Relaxed structures from a DFT study of the aqueous cleavage of the Si-O bond of Si(OH)2F-OSiH3 (a cluster model of SiO2) by acid hydrolysis with H3O⁺; 6 further explicit waters

They can include metastable forms and fragments. Learned potentials proposed many of the starting structures.

The reactants' complex (1 F, 20 H, 10 O and 2 Si atoms, charge +1, singlet), relaxed in B3LYP-D4 in a continuum of water:
33
pbc="F F F"
O -1.015 1.003 -1.695
Si -1.538 1.261 -0.183
O -0.34 1.54 0.878
F -2.431 2.595 -0.299
O -2.483 0.092 0.368
Si -3.293 -0.886 1.416
O 2.026 2.095 -0.179
O 0.349 -0.073 2.966
O -0.643 -2.774 -0.056
O 1.027 2.741 -2.598
O 1.256 -1.867 1.399
O 0.367 -1.21 -2.067
O 2.495 -0.553 -0.467
H -0.516 0.157 -1.895
H 0.561 1.815 0.538
H -2.37 -1.368 2.468
H -3.849 -2.025 0.655
H -4.392 -0.109 2.037
H 1.803 -1.35 0.714
H 2.635 2.725 0.234
H 1.787 2.463 -1.072
H 0.001 0.57 2.301
H -0.423 -0.369 3.475
H -0.383 -2.327 -0.898
H -0.573 -3.725 -0.231
H 0.718 3.651 -2.731
H 0.216 2.219 -2.418
H 0.874 -1.178 2.067
H 0.47 -2.278 0.872
H 1.237 -1.017 -1.637
H 0.562 -1.486 -2.976
H 3.426 -0.763 -0.638
H 2.441 0.432 -0.348

The products' complex (1 F, 20 H, 10 O and 2 Si atoms, charge +1, singlet), relaxed in B3LYP-D4 in a continuum of water:
33
pbc="F F F"
O 1.334 2.41 -1.624
Si -0.191 2.111 -1.15
O -0.275 2.344 0.45
F -1.213 3.161 -1.806
O 0.853 -1.374 -1.02
Si 1.946 -1.977 -2.129
O -0.863 -1.284 2.201
O -3.136 -0.337 -0.617
O 1.585 -0.703 1.471
O -1.531 -2.498 0.057
O -0.758 0.673 -1.652
O 1.95 1.971 1.874
O -2.235 0.808 1.759
H 1.624 2.169 -2.518
H 0.55 2.258 1.002
H 1.158 -2.282 -3.342
H 2.987 -0.965 -2.431
H 2.588 -3.204 -1.6
H 2.301 -1.222 1.869
H -1.152 -1.855 1.384
H 0.104 -1.051 2.018
H -2.742 0.478 0.98
H -3.953 -0.265 -1.134
H 1.806 0.249 1.63
H 1.187 -1.123 -0.113
H -2.223 -1.87 -0.259
H -0.736 -2.262 -0.467
H -0.203 -0.126 -1.445
H -2.431 0.087 -1.156
H 1.924 2.252 2.804
H 2.743 2.389 1.499
H -1.589 1.439 1.371
H -1.408 -0.402 2.093

An intermediate (1 F, 20 H, 10 O and 2 Si atoms, charge +1, singlet), relaxed in B3LYP-D4 in a continuum of water:
33
pbc="F F F"
O 1.278 0.869 -0.722
Si 1.404 0.511 0.917
O 0.211 0.995 1.983
F 2.323 1.924 1.205
O 2.63 -0.494 1.372
Si 4.2 -0.32 1.842
O 0.876 -2.559 -1.39
O -2.419 2.251 -1.45
O -2.386 1.472 1.14
O -1.684 -1.729 -2.063
O 0.372 -0.989 0.62
O -2.269 -1.151 0.523
O -0.692 0.635 -2.371
H 1.777 1.655 -0.993
H 0.433 1.811 2.457
H 4.294 0.44 3.112
H 4.744 -1.683 2.048
H 4.994 0.37 0.796
H 0.093 0.674 -1.723
H 0.969 -3.496 -1.158
H -0.021 -2.474 -1.783
H -2.146 3.177 -1.548
H -2.432 2.074 -0.473
H -1.472 1.382 1.502
H -2.917 1.888 1.835
H -2.078 -1.627 -1.161
H -2.395 -2.025 -2.652
H 0.651 -1.621 -0.12
H -0.631 -0.988 0.636
H -2.548 -0.236 0.775
H -2.66 -1.749 1.179
H -1.1 -0.298 -2.314
H -1.398 1.311 -2.02

An intermediate (1 F, 20 H, 10 O and 2 Si atoms, charge +1, singlet), relaxed in B3LYP-D4 in a continuum of water:
33
pbc="F F F"
O 2.007 2.656 -1.489
Si 0.746 1.665 -1.021
O 0.386 1.431 0.622
F -0.352 2.976 -1.003
O 1.856 0.271 -1.031
Si 3.463 0.187 -1.401
O -1.87 -0.887 2.927
O -2.645 0.206 -1.083
O 0.847 -1.881 -0.052
O -1.613 -2.286 -0.586
O -0.269 0.904 -2.14
O 0.831 -0.882 2.312
O -2.051 1.119 1.257
H 1.768 3.587 -1.601
H 0.842 0.705 1.086
H 3.734 0.584 -2.804
H 4.292 1.01 -0.487
H 3.853 -1.236 -1.232
H 0.852 -1.605 0.932
H -2.205 -0.736 3.826
H -2.303 -1.702 2.621
H -2.432 0.772 0.377
H -3.443 0.44 -1.581
H -0.141 -2.026 -0.319
H 1.22 -1.058 -0.536
H -1.749 -2.875 -1.345
H -2.083 -1.447 -0.811
H 0.087 0.066 -2.47
H -1.863 0.543 -1.598
H -0.083 -0.928 2.678
H 1.423 -1.234 2.995
H -1.052 1.313 1.041
H -2.053 0.35 1.915

An intermediate (1 F, 20 H, 10 O and 2 Si atoms, charge +1, singlet), relaxed in B3LYP-D4 in a continuum of water:
33
pbc="F F F"
O 1.812 2.577 -1.507
Si 0.484 1.809 -0.892
O -0.629 1.065 -1.887
F -0.464 3.177 -0.755
O 1.622 0.222 -1.096
Si 3.288 0.203 -1.413
O -1.421 -1.124 2.695
O -2.947 0.37 -0.579
O 0.634 -2.029 -0.37
O -2.012 -2.119 0.18
O 0.372 1.492 0.737
O 1.25 -0.759 2.007
O -1.998 1.131 1.73
H 1.751 3.54 -1.589
H -0.35 0.243 -2.317
H 3.549 0.656 -2.792
H 4 1.024 -0.416
H 3.663 -1.222 -1.264
H 0.917 -2.804 -0.879
H -1.673 -1.659 1.905
H -0.439 -1.068 2.64
H -2.514 0.895 0.89
H -3.786 0.654 -0.974
H -0.351 -2.105 -0.251
H 1.197 -0.68 -0.855
H -2.538 -2.89 -0.082
H -2.481 -1.328 -0.174
H 0.833 0.713 1.135
H -2.225 0.683 -1.177
H 2.085 -0.868 2.487
H 1.264 -1.411 1.274
H -1.08 1.401 1.382
H -1.814 0.211 2.207
